Relaxed crystal structures

ScAgC (P4/mmm), relaxed in r2SCAN:
{"group": "P4/mmm", "cell": {"a": 3.288, "c": 12.21}, "sites": [["Sc", "1a", 0, 0, 0], ["Sc", "2h", 0.5, 0.5, 0.1869], ["Ag", "1d", 0.5, 0.5, 0.5], ["Ag", "2g", 0, 0, 0.3705], ["C", "1c", 0.5, 0.5, 0], ["C", "2g", 0, 0, 0.193]]}

ScAgC (I4/mmm), relaxed in r2SCAN:
{"group": "I4/mmm", "cell": {"a": 9.32, "c": 4.632}, "sites": [["Ag", "8h", 0.1675, 0.1675, 0], ["C", "8i", 0.3256, 0, 0], ["Sc", "8j", 0.164, 0.5, 0]]}

ScAgC (C2/m), relaxed in r2SCAN:
{"group": "C2/m", "cell": {"a": 6.907, "b": 3.235, "c": 9.103, "beta": 105.73}, "sites": [["Sc", "4i", 0.4088, 0, 0.1481], ["C", "4i", 0.0957, 0, 0.0411], ["Ag", "4i", 0.8132, 0, 0.3959]]}

ScAgC (I4mm), relaxed in r2SCAN:
{"group": "I4mm", "cell": {"a": 3.347, "c": 39.349}, "sites": [["C", "2a", 0, 0, 0], ["C", "2a", 0, 0, 0.0341], ["C", "2a", 0, 0, 0.9658], ["C", "2a", 0, 0, 0.5947], ["C", "2a", 0, 0, 0.4053], ["Sc", "2a", 0, 0, 0.5427], ["Sc", "2a", 0, 0, 0.4574], ["Sc", "2a", 0, 0, 0.0972], ["Sc", "2a", 0, 0, 0.9035], ["Sc", "2a", 0, 0, 0.7312], ["Ag", "2a", 0, 0, 0.6507], ["Ag", "2a", 0, 0, 0.1898], ["Ag", "2a", 0, 0, 0.2732], ["Ag", "2a", 0, 0, 0.8116], ["Ag", "2a", 0, 0, 0.3498]]}

ScAgC (P4/mmm), relaxed in r2SCAN:
{"group": "P4/mmm", "cell": {"a": 3.371, "c": 96.54}, "sites": [["Sc", "1a", 0, 0, 0], ["C", "1c", 0.5, 0.5, 0], ["Sc", "2g", 0, 0, 0.078], ["C", "2h", 0.5, 0.5, 0.078], ["Sc", "2g", 0, 0, 0.1558], ["C", "2h", 0.5, 0.5, 0.1559], ["Sc", "2h", 0.5, 0.5, 0.022], ["Sc", "2h", 0.5, 0.5, 0.0561], ["Sc", "2h", 0.5, 0.5, 0.1], ["Sc", "2h", 0.5, 0.5, 0.1339], ["Sc", "2h", 0.5, 0.5, 0.1778], ["Sc", "2h", 0.5, 0.5, 0.2123], ["C", "2g", 0, 0, 0.025], ["C", "2g", 0, 0, 0.039], ["C", "2g", 0, 0, 0.053], ["C", "2g", 0, 0, 0.1029], ["C", "2g", 0, 0, 0.117], ["C", "2g", 0, 0, 0.131], ["C", "2g", 0, 0, 0.181], ["C", "2g", 0, 0, 0.195], ["C", "2g", 0, 0, 0.2089], ["Sc", "2g", 0, 0, 0.2345], ["C", "2h", 0.5, 0.5, 0.2334], ["Ag", "2h", 0.5, 0.5, 0.2563], ["Ag", "2g", 0, 0, 0.2722], ["Sc", "2h", 0.5, 0.5, 0.2886], ["Ag", "2g", 0, 0, 0.3054], ["Ag", "2h", 0.5, 0.5, 0.3213], ["Ag", "2g", 0, 0, 0.3371], ["Ag", "2h", 0.5, 0.5, 0.353], ["Sc", "2g", 0, 0, 0.3697], ["Ag", "2h", 0.5, 0.5, 0.3865], ["Ag", "2g", 0, 0, 0.4023], ["Ag", "2h", 0.5, 0.5, 0.4182], ["Ag", "2g", 0, 0, 0.4341], ["Sc", "2h", 0.5, 0.5, 0.4509], ["Ag", "2g", 0, 0, 0.468], ["Ag", "2h", 0.5, 0.5, 0.4841], ["Ag", "1b", 0, 0, 0.5]]}

ScAgC (Ama2), relaxed in r2SCAN:
{"group": "Ama2", "cell": {"a": 4.762, "b": 4.788, "c": 100.073}, "sites": [["C", "4b", 0.25, 0.25, 0], ["C", "4b", 0.25, 0.25, 0.0135], ["C", "4b", 0.25, 0.25, 0.9865], ["C", "4b", 0.25, 0.75, 0.0377], ["C", "4b", 0.25, 0.75, 0.9623], ["C", "4b", 0.25, 0.25, 0.0616], ["C", "4b", 0.25, 0.25, 0.9384], ["C", "4b", 0.25, 0.25, 0.0751], ["C", "4b", 0.25, 0.2498, 0.9249], ["C", "4b", 0.25, 0.25, 0.0888], ["C", "4b", 0.25, 0.2501, 0.9112], ["C", "4b", 0.25, 0.7502, 0.113], ["C", "4b", 0.25, 0.7506, 0.8869], ["Sc", "4b", 0.25, 0.75, 0.0166], ["Sc", "4b", 0.25, 0.75, 0.9834], ["Sc", "4b", 0.25, 0.25, 0.0379], ["Sc", "4b", 0.25, 0.25, 0.9621], ["Sc", "4b", 0.25, 0.75, 0.059], ["Sc", "4b", 0.25, 0.75, 0.941], ["Sc", "4b", 0.25, 0.7501, 0.0913], ["Sc", "4b", 0.25, 0.7502, 0.9088], ["Sc", "4b", 0.25, 0.2503, 0.112], ["Sc", "4b", 0.25, 0.2511, 0.8881], ["Sc", "4b", 0.25, 0.7518, 0.1346], ["Sc", "4b", 0.25, 0.7576, 0.8655], ["Sc", "4b", 0.25, 0.2592, 0.1816], ["Ag", "4b", 0.25, 0.2555, 0.1502], ["Ag", "4b", 0.25, 0.7584, 0.1659], ["Ag", "4b", 0.25, 0.778, 0.1978], ["Ag", "4b", 0.25, 0.2931, 0.2132], ["Ag", "4b", 0.25, 0.8036, 0.2283], ["Ag", "4b", 0.25, 0.3099, 0.2435], ["Ag", "4b", 0.25, 0.8127, 0.2586], ["Ag", "4b", 0.25, 0.3138, 0.2736], ["Ag", "4b", 0.25, 0.8126, 0.2888], ["Ag", "4b", 0.25, 0.3098, 0.3038], ["Ag", "4b", 0.25, 0.8031, 0.319], ["Ag", "4b", 0.25, 0.2924, 0.3339], ["Ag", "4b", 0.25, 0.7751, 0.3496]]}

ScAgC (I4mm), no spin, relaxed in r2SCAN:
{"group": "I4mm", "cell": {"a": 3.37, "c": 100.531}, "sites": [["C", "2a", 0, 0, 0], ["C", "2a", 0, 0, 0.0134], ["C", "2a", 0, 0, 0.9866], ["C", "2a", 0, 0, 0.5375], ["C", "2a", 0, 0, 0.4625], ["C", "2a", 0, 0, 0.0614], ["C", "2a", 0, 0, 0.9386], ["C", "2a", 0, 0, 0.0749], ["C", "2a", 0, 0, 0.9251], ["C", "2a", 0, 0, 0.0884], ["C", "2a", 0, 0, 0.9116], ["C", "2a", 0, 0, 0.6126], ["C", "2a", 0, 0, 0.3874], ["Sc", "2a", 0, 0, 0.5165], ["Sc", "2a", 0, 0, 0.4835], ["Sc", "2a", 0, 0, 0.0377], ["Sc", "2a", 0, 0, 0.9623], ["Sc", "2a", 0, 0, 0.5588], ["Sc", "2a", 0, 0, 0.4412], ["Sc", "2a", 0, 0, 0.5909], ["Sc", "2a", 0, 0, 0.4091], ["Sc", "2a", 0, 0, 0.1115], ["Sc", "2a", 0, 0, 0.8885], ["Sc", "2a", 0, 0, 0.634], ["Sc", "2a", 0, 0, 0.366], ["Sc", "2a", 0, 0, 0.1811], ["Ag", "2a", 0, 0, 0.1497], ["Ag", "2a", 0, 0, 0.6654], ["Ag", "2a", 0, 0, 0.6972], ["Ag", "2a", 0, 0, 0.2126], ["Ag", "2a", 0, 0, 0.7279], ["Ag", "2a", 0, 0, 0.2431], ["Ag", "2a", 0, 0, 0.7584], ["Ag", "2a", 0, 0, 0.2736], ["Ag", "2a", 0, 0, 0.789], ["Ag", "2a", 0, 0, 0.3041], ["Ag", "2a", 0, 0, 0.8195], ["Ag", "2a", 0, 0, 0.3345], ["Ag", "2a", 0, 0, 0.8502]]}

ScAgC (P21/m), relaxed in r2SCAN:
{"group": "P2_1/m", "cell": {"a": 4.793, "b": 4.765, "c": 49.979, "beta": 93.6}, "sites": [["C", "2e", 0.25, 0.25, 0], ["C", "2e", 0.1904, 0.25, 0.0259], ["C", "2e", 0.3096, 0.25, 0.9741], ["C", "2e", 0.7225, 0.25, 0.0748], ["C", "2e", 0.7775, 0.25, 0.9252], ["C", "2e", 0.2549, 0.25, 0.1228], ["C", "2e", 0.245, 0.25, 0.8772], ["C", "2e", 0.2746, 0.25, 0.15], ["C", "2e", 0.2253, 0.25, 0.85], ["C", "2e", 0.2947, 0.25, 0.1774], ["C", "2e", 0.2055, 0.25, 0.8226], ["C", "2e", 0.8274, 0.25, 0.226], ["C", "2e", 0.6736, 0.25, 0.774], ["Sc", "2e", 0.6979, 0.25, 0.0328], ["Sc", "2e", 0.8022, 0.25, 0.9672], ["Sc", "2e", 0.2238, 0.25, 0.0757], ["Sc", "2e", 0.2762, 0.25, 0.9243], ["Sc", "2e", 0.751, 0.25, 0.1179], ["Sc", "2e", 0.749, 0.25, 0.8821], ["Sc", "2e", 0.7983, 0.25, 0.1822], ["Sc", "2e", 0.7022, 0.25, 0.8177], ["Sc", "2e", 0.326, 0.25, 0.2237], ["Sc", "2e", 0.1761, 0.25, 0.7764], ["Sc", "2e", 0.861, 0.25, 0.269], ["Sc", "2e", 0.6537, 0.25, 0.731], ["Ag", "2e", 0.3977, 0.25, 0.3005], ["Ag", "2e", 0.9341, 0.25, 0.332], ["Ag", "2e", 0.4624, 0.25, 0.3619], ["Ag", "2e", -0.0092, 0.25, 0.3925], ["Sc", "2e", 0.5108, 0.25, 0.4237], ["Ag", "2e", 0.0358, 0.25, 0.4551], ["Ag", "2e", 0.5559, 0.25, 0.4852], ["Ag", "2e", 0.0759, 0.25, 0.5154], ["Ag", "2e", 0.5917, 0.25, 0.5455], ["Ag", "2e", 0.1058, 0.25, 0.5764], ["Ag", "2e", 0.6235, 0.25, 0.6074], ["Ag", "2e", 0.1391, 0.25, 0.6377], ["Ag", "2e", 0.6474, 0.25, 0.668], ["Ag", "2e", 0.1497, 0.25, 0.6991]]}

Sc3C4 (C2/m), relaxed in r2SCAN:
{"group": "C2/m", "cell": {"a": 4.732, "b": 4.732, "c": 7.546, "beta": 90.76}, "sites": [["C", "2a", 0, 0, 0], ["C", "4i", 0.9932, 0, 0.1793], ["Sc", "4i", 0.4941, 0, 0.2178], ["Sc", "2c", 0, 0, 0.5], ["C", "2d", 0, 0.5, 0.5]]}

ScAgC (F-43m), relaxed in r2SCAN:
{"group": "F-43m", "cell": {"a": 5.573}, "sites": [["Sc", "4a", 0, 0, 0], ["Ag", "4b", 0.5, 0.5, 0.5], ["C", "4c", 0.25, 0.25, 0.25]]}

ScAgC (P-1), relaxed in r2SCAN:
{"group": "P-1", "cell": {"a": 3.332, "b": 6.716, "c": 24.036, "alpha": 95.08, "beta": 93.11, "gamma": 89.98}, "sites": [["Sc", "2i", 0.0805, -0.0082, 0.07], ["Sc", "2i", 0.0804, 0.4922, 0.0698], ["Sc", "2i", 0.1533, 0.025, 0.2539], ["Sc", "2i", 0.1533, 0.5734, 0.2528], ["Sc", "2i", 0.3838, 0.2294, 0.8405], ["Sc", "2i", 0.385, 0.7307, 0.8427], ["Ag", "2i", 0.2102, 0.1194, 0.3983], ["Ag", "2i", 0.2122, 0.5695, 0.4032], ["Ag", "2i", 0.2608, 0.6476, 0.5277], ["Ag", "2i", 0.2649, 0.1227, 0.5379], ["Ag", "2i", 0.3108, 0.1801, 0.6556], ["Ag", "2i", 0.3191, 0.6744, 0.6763], ["C", "2i", 0.116, 0.026, 0.1582], ["C", "2i", 0.1161, 0.5127, 0.1579], ["C", "2i", 0.3472, 0.2013, 0.7479], ["C", "2i", 0.4231, 0.2641, 0.9453], ["C", "2i", 0.4233, 0.764, 0.945], ["C", "2i", 0.4998, 0.2495, 0.0001]]}
